Relaxed surfaces of CuAsSe (Pbcn)

Miller indices refer to the conventional cell with roughly a = 11.8 Å, b = 6.8 Å, c = 19.2 Å. A slab's termination, or an adsorbate's site, needn't be the most stable one. Unless it was free, the lattice is the bulk crystal's, which may come from another functional.

A (100) slab with N added as an adsorbate (24 As, 24 Cu, 1 N and 24 Se atoms), relaxed in RPBE with the first 48 atoms held:
73
Lattice="6.9603 0 0 0 19.8048 0 0 0 24.2427" pbc="T T F"
Se 3.067 3.617 5.8
Se 6.097 6.831 5.845
Se 3.893 13.52 5.8
Se 0.863 16.733 5.845
Se 5.494 0.352 5.863
Se 1.466 10.255 5.863
Cu 5.219 2.698 6.319
Cu 4.08 5.687 6.296
Cu 6.366 9.154 6.29
Cu 1.741 12.6 6.319
Cu 2.88 15.59 6.296
Cu 0.595 19.057 6.29
As 2.177 0.389 7.676
As 6.872 3.71 7.727
As 2.491 7.019 7.65
As 4.784 10.291 7.676
As 0.088 13.613 7.727
As 4.469 16.921 7.65
As 2.324 2.953 8.039
As 0.045 6.304 8.049
As 4.636 12.856 8.039
As 6.915 16.206 8.049
As 2.321 9.602 8.052
As 4.639 19.504 8.052
Se 3.392 6.367 9.845
Se 3.568 16.269 9.845
Cu 5.902 0.613 9.918
Se 5.857 3.061 9.872
Cu 3.555 3.909 9.886
Cu 5.7 7.206 9.905
Se 5.728 9.653 9.858
Cu 1.059 10.516 9.918
Se 1.104 12.963 9.872
Cu 3.405 13.811 9.886
Cu 1.26 17.109 9.905
Se 1.232 19.556 9.858
Cu 2.422 0.613 11.825
Cu 2.22 7.206 11.838
Cu 4.539 10.516 11.825
Cu 4.741 17.109 11.838
Se 2.377 3.061 11.871
Cu 0.075 3.909 11.857
Se 6.872 6.367 11.898
Se 2.248 9.653 11.885
Se 4.584 12.963 11.871
Cu 6.886 13.811 11.857
Se 0.088 16.269 11.898
Se 4.712 19.556 11.885
As 5.751 3.005 13.692
As 3.497 6.294 13.706
As 5.696 9.46 13.707
As 1.034 12.689 13.737
As 1.072 19.63 13.692
As 3.484 16.49 13.859
As 3.346 3.731 14.015
As 5.584 0.478 14.061
As 5.96 6.936 14.102
As 1.174 10.177 14.065
As 3.503 13.251 14.125
As 0.98 17.116 14.075
N 2.808 14.878 14.204
Cu 1.665 2.808 15.453
Cu 0.615 5.546 15.491
Cu 2.75 9.061 15.453
Cu 5.195 12.26 15.54
Cu 6.466 15.763 15.468
Cu 4.066 19.266 15.597
Se 1.94 0.455 15.895
Se 2.597 6.728 15.93
Se 0.183 13.514 15.898
Se 6.408 3.577 15.983
Se 4.899 9.955 15.962
Se 4.549 17.027 16.083

A (100) slab with N added as an adsorbate (24 As, 24 Cu, 1 N and 24 Se atoms), relaxed in RPBE with the first 48 atoms held:
73
Lattice="6.9603 0 0 0 19.8048 0 0 0 24.2427" pbc="T T F"
Se 3.067 3.617 5.8
Se 6.097 6.831 5.845
Se 3.893 13.52 5.8
Se 0.863 16.733 5.845
Se 5.494 0.352 5.863
Se 1.466 10.255 5.863
Cu 5.219 2.698 6.319
Cu 4.08 5.687 6.296
Cu 6.366 9.154 6.29
Cu 1.741 12.6 6.319
Cu 2.88 15.59 6.296
Cu 0.595 19.057 6.29
As 2.177 0.389 7.676
As 6.872 3.71 7.727
As 2.491 7.019 7.65
As 4.784 10.291 7.676
As 0.088 13.613 7.727
As 4.469 16.921 7.65
As 2.324 2.953 8.039
As 0.045 6.304 8.049
As 4.636 12.856 8.039
As 6.915 16.206 8.049
As 2.321 9.602 8.052
As 4.639 19.504 8.052
Se 3.392 6.367 9.845
Se 3.568 16.269 9.845
Cu 5.902 0.613 9.918
Se 5.857 3.061 9.872
Cu 3.555 3.909 9.886
Cu 5.7 7.206 9.905
Se 5.728 9.653 9.858
Cu 1.059 10.516 9.918
Se 1.104 12.963 9.872
Cu 3.405 13.811 9.886
Cu 1.26 17.109 9.905
Se 1.232 19.556 9.858
Cu 2.422 0.613 11.825
Cu 2.22 7.206 11.838
Cu 4.539 10.516 11.825
Cu 4.741 17.109 11.838
Se 2.377 3.061 11.871
Cu 0.075 3.909 11.857
Se 6.872 6.367 11.898
Se 2.248 9.653 11.885
Se 4.584 12.963 11.871
Cu 6.886 13.811 11.857
Se 0.088 16.269 11.898
Se 4.712 19.556 11.885
As 5.713 2.975 13.712
As 3.521 6.338 13.696
As 5.804 9.581 13.706
As 1.182 12.865 13.734
As 0.898 19.706 13.723
As 3.339 3.769 14.017
As 4.02 16.125 14.003
As 5.419 0.43 14.135
As 5.985 7.017 14.093
As 1.301 10.303 14.061
As 3.619 13.498 14.091
As 0.889 17.17 14.117
N 2.679 17.348 14.083
Cu 3.732 18.759 15.27
Cu 1.68 2.787 15.439
Cu 0.606 5.63 15.453
Cu 2.864 9.158 15.454
Cu 5.26 12.428 15.458
Cu 6.764 15.666 15.676
Se 1.906 0.437 15.872
Se 2.589 6.828 15.893
Se 4.995 10.097 15.944
Se 6.447 3.631 15.957
Se 0.421 13.423 15.988
Se 4.756 16.725 16.279

A (100) slab (24 As, 24 Cu and 24 Se atoms), relaxed in RPBE with the first 48 atoms held:
72
Lattice="6.9603 0 0 0 19.8048 0 0 0 24.2427" pbc="T T F"
Se 3.067 3.617 5.8
Se 6.097 6.831 5.845
Se 3.893 13.52 5.8
Se 0.863 16.733 5.845
Se 5.494 0.352 5.863
Se 1.466 10.255 5.863
Cu 5.219 2.698 6.319
Cu 4.08 5.687 6.296
Cu 6.366 9.154 6.29
Cu 1.741 12.6 6.319
Cu 2.88 15.59 6.296
Cu 0.595 19.057 6.29
As 2.177 0.389 7.676
As 6.872 3.71 7.727
As 2.491 7.019 7.65
As 4.784 10.291 7.676
As 0.088 13.613 7.727
As 4.469 16.921 7.65
As 2.324 2.953 8.039
As 0.045 6.304 8.049
As 4.636 12.856 8.039
As 6.915 16.206 8.049
As 2.321 9.602 8.052
As 4.639 19.504 8.052
Se 3.392 6.367 9.845
Se 3.568 16.269 9.845
Cu 5.902 0.613 9.918
Se 5.857 3.061 9.872
Cu 3.555 3.909 9.886
Cu 5.7 7.206 9.905
Se 5.728 9.653 9.858
Cu 1.059 10.516 9.918
Se 1.104 12.963 9.872
Cu 3.405 13.811 9.886
Cu 1.26 17.109 9.905
Se 1.232 19.556 9.858
Cu 2.422 0.613 11.825
Cu 2.22 7.206 11.838
Cu 4.539 10.516 11.825
Cu 4.741 17.109 11.838
Se 2.377 3.061 11.871
Cu 0.075 3.909 11.857
Se 6.872 6.367 11.898
Se 2.248 9.653 11.885
Se 4.584 12.963 11.871
Cu 6.886 13.811 11.857
Se 0.088 16.269 11.898
Se 4.712 19.556 11.885
As 5.799 2.95 13.702
As 3.525 6.303 13.695
As 5.805 9.601 13.691
As 1.156 12.857 13.701
As 3.435 16.203 13.694
As 1.158 19.501 13.691
As 3.389 3.71 14.018
As 3.568 13.609 14.017
As 5.655 0.385 14.069
As 5.97 7.021 14.092
As 1.306 10.294 14.069
As 0.987 16.921 14.093
Cu 1.735 2.693 15.425
Cu 0.597 5.687 15.45
Cu 5.216 12.585 15.429
Cu 2.886 9.152 15.454
Cu 6.362 15.596 15.455
Cu 4.07 19.06 15.459
Se 2.008 0.349 15.885
Se 6.543 3.616 15.942
Se 2.617 6.829 15.9
Se 4.947 10.246 15.885
Se 0.406 13.519 15.938
Se 4.338 16.731 15.898

A (100) slab with O added as an adsorbate (24 As, 24 Cu, 1 O and 24 Se atoms), relaxed in r2SCAN with the first 48 atoms held:
73
Lattice="6.7857 0 0 0 19.2654 0 0 0 24.0371" pbc="T T F"
Se 5.333 0.363 5.845
Se 2.956 3.504 5.769
Se 5.997 6.623 5.823
Se 1.452 9.996 5.845
Se 3.829 13.137 5.769
Se 0.789 16.255 5.823
Cu 5.099 2.677 6.321
Cu 4.015 5.499 6.284
Cu 6.217 8.907 6.278
Cu 1.687 12.309 6.321
Cu 2.771 15.131 6.284
Cu 0.568 18.54 6.278
As 2.109 0.369 7.627
As 2.479 6.836 7.591
As 4.677 10.002 7.627
As 4.307 16.468 7.591
As 6.719 3.611 7.697
As 0.067 13.244 7.697
As 2.285 2.865 7.992
As 0.091 6.146 8.005
As 2.27 9.353 8.006
As 4.501 12.498 7.992
As 6.695 15.778 8.005
As 4.515 18.986 8.006
Cu 5.729 0.589 9.83
Se 5.726 2.983 9.808
Cu 3.472 3.798 9.785
Se 3.348 6.199 9.759
Cu 5.617 7.002 9.817
Se 5.596 9.394 9.782
Cu 1.056 10.222 9.83
Se 1.059 12.616 9.808
Cu 3.313 13.431 9.785
Se 3.438 15.831 9.759
Cu 1.169 16.634 9.817
Se 1.189 19.027 9.782
Cu 2.337 0.589 11.707
Se 2.333 2.983 11.729
Cu 2.224 7.002 11.721
Cu 4.449 10.222 11.707
Se 4.452 12.616 11.729
Cu 4.562 16.634 11.721
Cu 0.08 3.798 11.752
Se 6.741 6.199 11.778
Se 2.204 9.394 11.755
Cu 6.706 13.431 11.752
Se 0.045 15.831 11.778
Se 4.582 19.027 11.755
As 5.639 2.902 13.542
As 5.573 9.219 13.545
As 1.056 19.123 13.536
As 3.447 6.128 13.551
As 0.969 12.291 13.555
As 3.312 16.131 13.625
As 3.288 3.619 13.842
O 2.675 14.467 13.754
As 5.441 0.442 13.911
As 1.179 9.852 13.92
As 3.39 12.834 13.866
As 0.869 16.677 13.927
As 5.852 6.752 13.954
Cu 6.242 15.269 15.213
Cu 1.671 2.728 15.256
Cu 0.618 5.407 15.279
Cu 2.733 8.814 15.284
Cu 5.032 12.046 15.295
Cu 3.961 18.638 15.345
Se 1.894 0.403 15.725
Se 0.265 13.133 15.716
Se 6.271 3.461 15.799
Se 2.593 6.524 15.761
Se 4.824 9.756 15.767
Se 4.242 16.355 15.82

A (100) slab with O added as an adsorbate (24 As, 24 Cu, 1 O and 24 Se atoms), relaxed in r2SCAN with the first 48 atoms held:
73
Lattice="6.7857 0 0 0 19.2654 0 0 0 24.0371" pbc="T T F"
Se 5.333 0.363 5.845
Se 2.956 3.504 5.769
Se 5.997 6.623 5.823
Se 1.452 9.996 5.845
Se 3.829 13.137 5.769
Se 0.789 16.255 5.823
Cu 5.099 2.677 6.321
Cu 4.015 5.499 6.284
Cu 6.217 8.907 6.278
Cu 1.687 12.309 6.321
Cu 2.771 15.131 6.284
Cu 0.568 18.54 6.278
As 2.109 0.369 7.627
As 2.479 6.836 7.591
As 4.677 10.002 7.627
As 4.307 16.468 7.591
As 6.719 3.611 7.697
As 0.067 13.244 7.697
As 2.285 2.865 7.992
As 0.091 6.146 8.005
As 2.27 9.353 8.006
As 4.501 12.498 7.992
As 6.695 15.778 8.005
As 4.515 18.986 8.006
Cu 5.729 0.589 9.83
Se 5.726 2.983 9.808
Cu 3.472 3.798 9.785
Se 3.348 6.199 9.759
Cu 5.617 7.002 9.817
Se 5.596 9.394 9.782
Cu 1.056 10.222 9.83
Se 1.059 12.616 9.808
Cu 3.313 13.431 9.785
Se 3.438 15.831 9.759
Cu 1.169 16.634 9.817
Se 1.189 19.027 9.782
Cu 2.337 0.589 11.707
Se 2.333 2.983 11.729
Cu 2.224 7.002 11.721
Cu 4.449 10.222 11.707
Se 4.452 12.616 11.729
Cu 4.562 16.634 11.721
Cu 0.08 3.798 11.752
Se 6.741 6.199 11.778
Se 2.204 9.394 11.755
Cu 6.706 13.431 11.752
Se 0.045 15.831 11.778
Se 4.582 19.027 11.755
As 3.486 6.156 13.53
As 5.644 9.362 13.543
As 5.662 2.839 13.557
As 1.053 12.506 13.617
As 3.445 15.714 13.599
As 1.123 19.169 13.554
As 3.323 3.627 13.838
As 1.108 16.645 13.776
As 5.458 0.336 13.945
As 5.873 6.845 13.949
As 1.27 10.02 13.902
As 3.46 13.194 13.854
O 0.262 16.228 15.144
Cu 1.717 2.709 15.245
Cu 0.624 5.479 15.237
Cu 2.782 8.902 15.257
Cu 5.023 12.314 15.317
Cu 3.959 18.416 15.322
Cu 5.823 14.752 15.58
Se 1.988 0.394 15.717
Se 2.594 6.615 15.709
Se 4.803 9.969 15.705
Se 6.338 3.498 15.769
Se 0.447 12.911 15.896
Se 3.928 16.127 15.887

A (100) slab with S added as an adsorbate (24 As, 24 Cu, 1 S and 24 Se atoms), relaxed in r2SCAN with the first 48 atoms held:
73
Lattice="6.7857 0 0 0 19.2654 0 0 0 24.0371" pbc="T T F"
Se 5.333 0.363 5.845
Se 2.956 3.504 5.769
Se 5.997 6.623 5.823
Se 1.452 9.996 5.845
Se 3.829 13.137 5.769
Se 0.789 16.255 5.823
Cu 5.099 2.677 6.321
Cu 4.015 5.499 6.284
Cu 6.217 8.907 6.278
Cu 1.687 12.309 6.321
Cu 2.771 15.131 6.284
Cu 0.568 18.54 6.278
As 2.109 0.369 7.627
As 2.479 6.836 7.591
As 4.677 10.002 7.627
As 4.307 16.468 7.591
As 6.719 3.611 7.697
As 0.067 13.244 7.697
As 2.285 2.865 7.992
As 0.091 6.146 8.005
As 2.27 9.353 8.006
As 4.501 12.498 7.992
As 6.695 15.778 8.005
As 4.515 18.986 8.006
Cu 5.729 0.589 9.83
Se 5.726 2.983 9.808
Cu 3.472 3.798 9.785
Se 3.348 6.199 9.759
Cu 5.617 7.002 9.817
Se 5.596 9.394 9.782
Cu 1.056 10.222 9.83
Se 1.059 12.616 9.808
Cu 3.313 13.431 9.785
Se 3.438 15.831 9.759
Cu 1.169 16.634 9.817
Se 1.189 19.027 9.782
Cu 2.337 0.589 11.707
Se 2.333 2.983 11.729
Cu 2.224 7.002 11.721
Cu 4.449 10.222 11.707
Se 4.452 12.616 11.729
Cu 4.562 16.634 11.721
Cu 0.08 3.798 11.752
Se 6.741 6.199 11.778
Se 2.204 9.394 11.755
Cu 6.706 13.431 11.752
Se 0.045 15.831 11.778
Se 4.582 19.027 11.755
As 5.663 2.895 13.548
As 3.501 6.182 13.527
As 5.671 9.384 13.531
As 3.267 15.816 13.54
As 1.099 19.009 13.556
As 1.126 12.494 13.702
As 3.317 3.653 13.833
As 3.469 13.258 13.819
As 5.475 0.4 13.91
As 1.308 10.011 13.892
As 0.88 16.479 13.936
As 5.89 6.867 13.951
Cu 1.658 2.802 15.215
Cu 0.661 5.506 15.248
Cu 2.856 8.962 15.276
Cu 3.878 18.672 15.254
Cu 6.17 15.555 15.442
Cu 4.847 12.416 15.498
Se 1.864 0.483 15.7
Se 2.623 6.666 15.706
Se 4.879 10.059 15.699
Se 3.999 16.397 15.736
Se 6.283 3.575 15.774
Se 1.302 12.642 16.121
S 6.215 13.73 16.644

A (100) slab with S added as an adsorbate (24 As, 24 Cu, 1 S and 24 Se atoms), relaxed in r2SCAN with the first 48 atoms held:
73
Lattice="6.7857 0 0 0 19.2654 0 0 0 24.0371" pbc="T T F"
Se 5.333 0.363 5.845
Se 2.956 3.504 5.769
Se 5.997 6.623 5.823
Se 1.452 9.996 5.845
Se 3.829 13.137 5.769
Se 0.789 16.255 5.823
Cu 5.099 2.677 6.321
Cu 4.015 5.499 6.284
Cu 6.217 8.907 6.278
Cu 1.687 12.309 6.321
Cu 2.771 15.131 6.284
Cu 0.568 18.54 6.278
As 2.109 0.369 7.627
As 2.479 6.836 7.591
As 4.677 10.002 7.627
As 4.307 16.468 7.591
As 6.719 3.611 7.697
As 0.067 13.244 7.697
As 2.285 2.865 7.992
As 0.091 6.146 8.005
As 2.27 9.353 8.006
As 4.501 12.498 7.992
As 6.695 15.778 8.005
As 4.515 18.986 8.006
Cu 5.729 0.589 9.83
Se 5.726 2.983 9.808
Cu 3.472 3.798 9.785
Se 3.348 6.199 9.759
Cu 5.617 7.002 9.817
Se 5.596 9.394 9.782
Cu 1.056 10.222 9.83
Se 1.059 12.616 9.808
Cu 3.313 13.431 9.785
Se 3.438 15.831 9.759
Cu 1.169 16.634 9.817
Se 1.189 19.027 9.782
Cu 2.337 0.589 11.707
Se 2.333 2.983 11.729
Cu 2.224 7.002 11.721
Cu 4.449 10.222 11.707
Se 4.452 12.616 11.729
Cu 4.562 16.634 11.721
Cu 0.08 3.798 11.752
Se 6.741 6.199 11.778
Se 2.204 9.394 11.755
Cu 6.706 13.431 11.752
Se 0.045 15.831 11.778
Se 4.582 19.027 11.755
As 1.044 12.494 13.543
As 3.295 15.766 13.527
As 1.117 18.985 13.535
As 5.675 2.897 13.553
As 3.462 6.2 13.553
As 5.682 9.324 13.662
As 3.318 3.653 13.849
As 3.411 13.231 13.835
As 5.497 0.386 13.913
As 5.886 6.836 13.93
As 1.28 10.002 13.878
As 0.912 16.461 13.947
Cu 1.714 2.685 15.221
Cu 0.648 5.571 15.284
Cu 6.172 15.148 15.251
Cu 3.959 18.544 15.256
Cu 4.771 12.338 15.509
Cu 2.595 9.126 15.588
Se 1.94 0.372 15.69
Se 2.597 6.761 15.732
Se 0.241 13.046 15.746
Se 4.174 16.258 15.708
Se 6.378 3.557 15.763
Se 5.639 9.326 16.123
S 3.896 10.609 16.627

A (100) slab (24 As, 24 Cu and 24 Se atoms), relaxed in r2SCAN with the first 48 atoms held:
72
Lattice="6.7857 0 0 0 19.2654 0 0 0 24.0371" pbc="T T F"
Se 5.333 0.363 5.845
Se 2.956 3.504 5.769
Se 5.997 6.623 5.823
Se 1.452 9.996 5.845
Se 3.829 13.137 5.769
Se 0.789 16.255 5.823
Cu 5.099 2.677 6.321
Cu 4.015 5.499 6.284
Cu 6.217 8.907 6.278
Cu 1.687 12.309 6.321
Cu 2.771 15.131 6.284
Cu 0.568 18.54 6.278
As 2.109 0.369 7.627
As 2.479 6.836 7.591
As 4.677 10.002 7.627
As 4.307 16.468 7.591
As 6.719 3.611 7.697
As 0.067 13.244 7.697
As 2.285 2.865 7.992
As 0.091 6.146 8.005
As 2.27 9.353 8.006
As 4.501 12.498 7.992
As 6.695 15.778 8.005
As 4.515 18.986 8.006
Cu 5.729 0.589 9.83
Se 5.726 2.983 9.808
Cu 3.472 3.798 9.785
Se 3.348 6.199 9.759
Cu 5.617 7.002 9.817
Se 5.596 9.394 9.782
Cu 1.056 10.222 9.83
Se 1.059 12.616 9.808
Cu 3.313 13.431 9.785
Se 3.438 15.831 9.759
Cu 1.169 16.634 9.817
Se 1.189 19.027 9.782
Cu 2.337 0.589 11.707
Se 2.333 2.983 11.729
Cu 2.224 7.002 11.721
Cu 4.449 10.222 11.707
Se 4.452 12.616 11.729
Cu 4.562 16.634 11.721
Cu 0.08 3.798 11.752
Se 6.741 6.199 11.778
Se 2.204 9.394 11.755
Cu 6.706 13.431 11.752
Se 0.045 15.831 11.778
Se 4.582 19.027 11.755
As 5.678 2.866 13.546
As 3.483 6.144 13.531
As 5.662 9.351 13.529
As 1.113 12.497 13.543
As 3.296 15.785 13.528
As 1.121 18.984 13.531
As 3.327 3.61 13.841
As 3.462 13.253 13.837
As 5.502 0.371 13.91
As 5.871 6.833 13.95
As 1.284 10.001 13.91
As 0.911 16.468 13.945
Cu 1.71 2.677 15.227
Cu 0.622 5.495 15.25
Cu 5.083 12.322 15.216
Cu 2.823 8.903 15.26
Cu 6.147 15.135 15.252
Cu 3.959 18.551 15.263
Se 1.932 0.361 15.696
Se 2.607 6.618 15.715
Se 4.839 10.005 15.687
Se 4.174 16.265 15.71
Se 6.35 3.501 15.77
Se 0.442 13.148 15.762

A (100) slab (24 As, 24 Cu and 24 Se atoms), relaxed in HSE06+D4 with the first 48 atoms held:
72
Lattice="6.7857 0 0 0 19.2654 0 0 0 24.0371" pbc="T T F"
Se 5.333 0.363 5.845
Se 2.956 3.504 5.769
Se 5.997 6.623 5.823
Se 1.452 9.996 5.845
Se 3.829 13.137 5.769
Se 0.789 16.255 5.823
Cu 5.099 2.677 6.321
Cu 4.015 5.499 6.284
Cu 6.217 8.907 6.278
Cu 1.687 12.309 6.321
Cu 2.771 15.131 6.284
Cu 0.568 18.54 6.278
As 2.109 0.369 7.627
As 2.479 6.836 7.591
As 4.677 10.002 7.627
As 4.307 16.468 7.591
As 6.719 3.611 7.697
As 0.067 13.244 7.697
As 2.285 2.865 7.992
As 0.091 6.146 8.005
As 2.27 9.353 8.006
As 4.501 12.498 7.992
As 6.695 15.778 8.005
As 4.515 18.986 8.006
Cu 5.729 0.589 9.83
Se 5.726 2.983 9.808
Cu 3.472 3.798 9.785
Se 3.348 6.199 9.759
Cu 5.617 7.002 9.817
Se 5.596 9.394 9.782
Cu 1.056 10.222 9.83
Se 1.059 12.616 9.808
Cu 3.313 13.431 9.785
Se 3.438 15.831 9.759
Cu 1.169 16.634 9.817
Se 1.189 19.027 9.782
Cu 2.337 0.589 11.707
Se 2.333 2.983 11.729
Cu 2.224 7.002 11.721
Cu 4.449 10.222 11.707
Se 4.452 12.616 11.729
Cu 4.562 16.634 11.721
Cu 0.08 3.798 11.752
Se 6.741 6.199 11.778
Se 2.204 9.394 11.755
Cu 6.706 13.431 11.752
Se 0.045 15.831 11.778
Se 4.582 19.027 11.755
As 5.682 2.811 13.519
As 3.537 6.097 13.495
As 5.684 9.308 13.504
As 1.104 12.443 13.519
As 3.248 15.729 13.495
As 1.101 18.941 13.504
As 3.363 3.589 13.787
As 3.423 13.222 13.787
As 5.507 0.343 13.865
As 5.888 6.826 13.905
As 1.279 9.976 13.865
As 0.898 16.458 13.905
Cu 1.716 2.643 15.176
Cu 0.656 5.438 15.198
Cu 2.833 8.857 15.221
Cu 5.07 12.276 15.176
Cu 6.13 15.071 15.198
Cu 3.953 18.49 15.221
Se 1.899 0.305 15.643
Se 4.887 9.937 15.643
Se 6.319 3.456 15.713
Se 2.668 6.543 15.654
Se 0.467 13.089 15.713
Se 4.117 16.175 15.654

A (100) slab with O added as an adsorbate (24 As, 24 Cu, 1 O and 24 Se atoms), relaxed in HSE06+D4 with the first 48 atoms held:
73
Lattice="6.7857 0 0 0 19.2654 0 0 0 24.0371" pbc="T T F"
Se 5.333 0.363 5.845
Se 2.956 3.504 5.769
Se 5.997 6.623 5.823
Se 1.452 9.996 5.845
Se 3.829 13.137 5.769
Se 0.789 16.255 5.823
Cu 5.099 2.677 6.321
Cu 4.015 5.499 6.284
Cu 6.217 8.907 6.278
Cu 1.687 12.309 6.321
Cu 2.771 15.131 6.284
Cu 0.568 18.54 6.278
As 2.109 0.369 7.627
As 2.479 6.836 7.591
As 4.677 10.002 7.627
As 4.307 16.468 7.591
As 6.719 3.611 7.697
As 0.067 13.244 7.697
As 2.285 2.865 7.992
As 0.091 6.146 8.005
As 2.27 9.353 8.006
As 4.501 12.498 7.992
As 6.695 15.778 8.005
As 4.515 18.986 8.006
Cu 5.729 0.589 9.83
Se 5.726 2.983 9.808
Cu 3.472 3.798 9.785
Se 3.348 6.199 9.759
Cu 5.617 7.002 9.817
Se 5.596 9.394 9.782
Cu 1.056 10.222 9.83
Se 1.059 12.616 9.808
Cu 3.313 13.431 9.785
Se 3.438 15.831 9.759
Cu 1.169 16.634 9.817
Se 1.189 19.027 9.782
Cu 2.337 0.589 11.707
Se 2.333 2.983 11.729
Cu 2.224 7.002 11.721
Cu 4.449 10.222 11.707
Se 4.452 12.616 11.729
Cu 4.562 16.634 11.721
Cu 0.08 3.798 11.752
Se 6.741 6.199 11.778
Se 2.204 9.394 11.755
Cu 6.706 13.431 11.752
Se 0.045 15.831 11.778
Se 4.582 19.027 11.755
As 5.638 2.864 13.518
As 3.487 6.078 13.518
As 5.595 9.187 13.513
As 0.985 12.229 13.515
As 1.023 19.091 13.507
O 2.615 14.44 13.606
As 3.235 16.103 13.569
As 3.318 3.595 13.794
As 3.36 12.841 13.801
As 5.44 0.427 13.866
As 5.85 6.748 13.907
As 1.18 9.814 13.871
As 0.835 16.668 13.885
Cu 6.18 15.167 15.139
Cu 1.68 2.682 15.213
Cu 0.629 5.397 15.24
Cu 2.753 8.774 15.25
Cu 5.028 12.064 15.245
Cu 3.951 18.594 15.309
Se 1.845 0.338 15.673
Se 6.253 3.435 15.738
Se 2.656 6.459 15.707
Se 4.862 9.74 15.699
Se 0.333 13.067 15.653
Se 4.161 16.269 15.729

A (100) slab with S added as an adsorbate (24 As, 24 Cu, 1 S and 24 Se atoms), relaxed in HSE06+D4 with the first 48 atoms held:
73
Lattice="6.7857 0 0 0 19.2654 0 0 0 24.0371" pbc="T T F"
Se 5.333 0.363 5.845
Se 2.956 3.504 5.769
Se 5.997 6.623 5.823
Se 1.452 9.996 5.845
Se 3.829 13.137 5.769
Se 0.789 16.255 5.823
Cu 5.099 2.677 6.321
Cu 4.015 5.499 6.284
Cu 6.217 8.907 6.278
Cu 1.687 12.309 6.321
Cu 2.771 15.131 6.284
Cu 0.568 18.54 6.278
As 2.109 0.369 7.627
As 2.479 6.836 7.591
As 4.677 10.002 7.627
As 4.307 16.468 7.591
As 6.719 3.611 7.697
As 0.067 13.244 7.697
As 2.285 2.865 7.992
As 0.091 6.146 8.005
As 2.27 9.353 8.006
As 4.501 12.498 7.992
As 6.695 15.778 8.005
As 4.515 18.986 8.006
Cu 5.729 0.589 9.83
Se 5.726 2.983 9.808
Cu 3.472 3.798 9.785
Se 3.348 6.199 9.759
Cu 5.617 7.002 9.817
Se 5.596 9.394 9.782
Cu 1.056 10.222 9.83
Se 1.059 12.616 9.808
Cu 3.313 13.431 9.785
Se 3.438 15.831 9.759
Cu 1.169 16.634 9.817
Se 1.189 19.027 9.782
Cu 2.337 0.589 11.707
Se 2.333 2.983 11.729
Cu 2.224 7.002 11.721
Cu 4.449 10.222 11.707
Se 4.452 12.616 11.729
Cu 4.562 16.634 11.721
Cu 0.08 3.798 11.752
Se 6.741 6.199 11.778
Se 2.204 9.394 11.755
Cu 6.706 13.431 11.752
Se 0.045 15.831 11.778
Se 4.582 19.027 11.755
As 5.671 2.831 13.522
As 3.549 6.13 13.492
As 5.693 9.338 13.505
As 3.228 15.764 13.514
As 1.078 18.964 13.524
As 1.111 12.441 13.666
As 3.358 3.622 13.78
As 3.427 13.235 13.765
As 5.482 0.362 13.868
As 5.9 6.854 13.908
As 1.298 9.978 13.852
As 0.879 16.472 13.889
Cu 1.676 2.745 15.166
Cu 0.687 5.459 15.194
Cu 2.869 8.914 15.24
Cu 3.873 18.603 15.221
Cu 4.832 12.36 15.432
Cu 6.155 15.547 15.399
Se 2.685 6.587 15.648
Se 1.823 0.407 15.652
Se 6.267 3.524 15.712
Se 4.931 9.993 15.653
Se 3.935 16.302 15.698
Se 1.312 12.655 16.044
S 6.221 13.68 16.579

A (100) slab with S added as an adsorbate (24 As, 24 Cu, 1 S and 24 Se atoms), relaxed in HSE06+D4 with the first 48 atoms held:
73
Lattice="6.7857 0 0 0 19.2654 0 0 0 24.0371" pbc="T T F"
Se 5.333 0.363 5.845
Se 2.956 3.504 5.769
Se 5.997 6.623 5.823
Se 1.452 9.996 5.845
Se 3.829 13.137 5.769
Se 0.789 16.255 5.823
Cu 5.099 2.677 6.321
Cu 4.015 5.499 6.284
Cu 6.217 8.907 6.278
Cu 1.687 12.309 6.321
Cu 2.771 15.131 6.284
Cu 0.568 18.54 6.278
As 2.109 0.369 7.627
As 2.479 6.836 7.591
As 4.677 10.002 7.627
As 4.307 16.468 7.591
As 6.719 3.611 7.697
As 0.067 13.244 7.697
As 2.285 2.865 7.992
As 0.091 6.146 8.005
As 2.27 9.353 8.006
As 4.501 12.498 7.992
As 6.695 15.778 8.005
As 4.515 18.986 8.006
Cu 5.729 0.589 9.83
Se 5.726 2.983 9.808
Cu 3.472 3.798 9.785
Se 3.348 6.199 9.759
Cu 5.617 7.002 9.817
Se 5.596 9.394 9.782
Cu 1.056 10.222 9.83
Se 1.059 12.616 9.808
Cu 3.313 13.431 9.785
Se 3.438 15.831 9.759
Cu 1.169 16.634 9.817
Se 1.189 19.027 9.782
Cu 2.337 0.589 11.707
Se 2.333 2.983 11.729
Cu 2.224 7.002 11.721
Cu 4.449 10.222 11.707
Se 4.452 12.616 11.729
Cu 4.562 16.634 11.721
Cu 0.08 3.798 11.752
Se 6.741 6.199 11.778
Se 2.204 9.394 11.755
Cu 6.706 13.431 11.752
Se 0.045 15.831 11.778
Se 4.582 19.027 11.755
As 5.674 2.84 13.526
As 3.52 6.153 13.517
As 1.044 12.435 13.516
As 3.234 15.729 13.485
As 1.091 18.943 13.508
As 5.697 9.28 13.644
As 3.352 3.63 13.793
As 1.275 9.974 13.833
As 3.377 13.224 13.772
As 5.497 0.359 13.867
As 5.903 6.814 13.894
As 0.888 16.453 13.908
Cu 1.718 2.656 15.175
Cu 0.693 5.492 15.235
Cu 6.131 15.06 15.203
Cu 3.947 18.488 15.219
Cu 4.792 12.36 15.443
Cu 2.607 9.056 15.528
Se 1.899 0.319 15.637
Se 4.109 16.171 15.644
Se 6.336 3.501 15.709
Se 2.67 6.673 15.675
Se 0.307 12.986 15.702
Se 5.677 9.303 16.058
S 3.936 10.57 16.528
